Relaxed structures from a DFT study of a free-standing 0.64 nm thick (100) film of TiN (Fm-3m); 3 atomic layers, with 5.6 H atoms/nm² adsorbed in an ordered layer on the top face

They can include metastable forms, forms that only their symmetry keeps from distorting, and reference structures, such as a clean host or a free molecule. Many lattices were held, and may come from another functional.

A film (1 H, 6 N and 6 Ti atoms), relaxed in PBEsol:
13
Lattice="2.9943 2.9943 0 -2.9943 2.9943 0 0 0 19.2" pbc="T T F"
N 1.437 4.454 7.35
N 1.437 1.459 7.389
Ti -0.061 2.956 7.551
Ti 2.934 2.957 7.551
Ti 1.436 1.459 9.445
N -0.061 2.956 9.523
N 2.933 2.956 9.523
Ti 1.436 4.453 9.537
Ti -0.061 2.956 11.504
Ti 2.933 2.956 11.504
N 1.436 4.453 11.716
N 1.436 1.459 12.074
H 1.437 1.459 13.118

A film (1 H, 6 N and 6 Ti atoms), relaxed in PBEsol:
13
Lattice="2.9943 2.9943 0 -2.9943 2.9943 0 0 0 19.2" pbc="T T F"
N -1.5 1.593 7.369
N 1.494 1.593 7.369
Ti -0.003 0.096 7.522
Ti -0.003 3.09 7.55
N -0.003 0.096 9.499
Ti -1.5 1.593 9.53
Ti 1.494 1.593 9.53
N -0.003 3.09 9.539
Ti -0.003 3.09 11.539
N -1.5 1.593 11.629
N 1.494 1.593 11.629
Ti -0.003 0.096 11.671
H -0.003 0.096 13.409

A film (1 H, 6 N and 6 Ti atoms), relaxed in r2SCAN:
13
Lattice="2.9943 2.9943 0 -2.9943 2.9943 0 0 0 19.2" pbc="T T F"
N -1.5 1.593 7.338
N 1.494 1.593 7.338
Ti -0.003 0.096 7.488
Ti -0.003 3.09 7.521
N -0.003 0.096 9.491
Ti -1.5 1.593 9.524
Ti 1.494 1.593 9.524
N -0.003 3.09 9.531
Ti -0.003 3.09 11.549
N -1.5 1.593 11.64
N 1.494 1.593 11.64
Ti -0.003 0.096 11.739
H -0.003 0.096 13.462
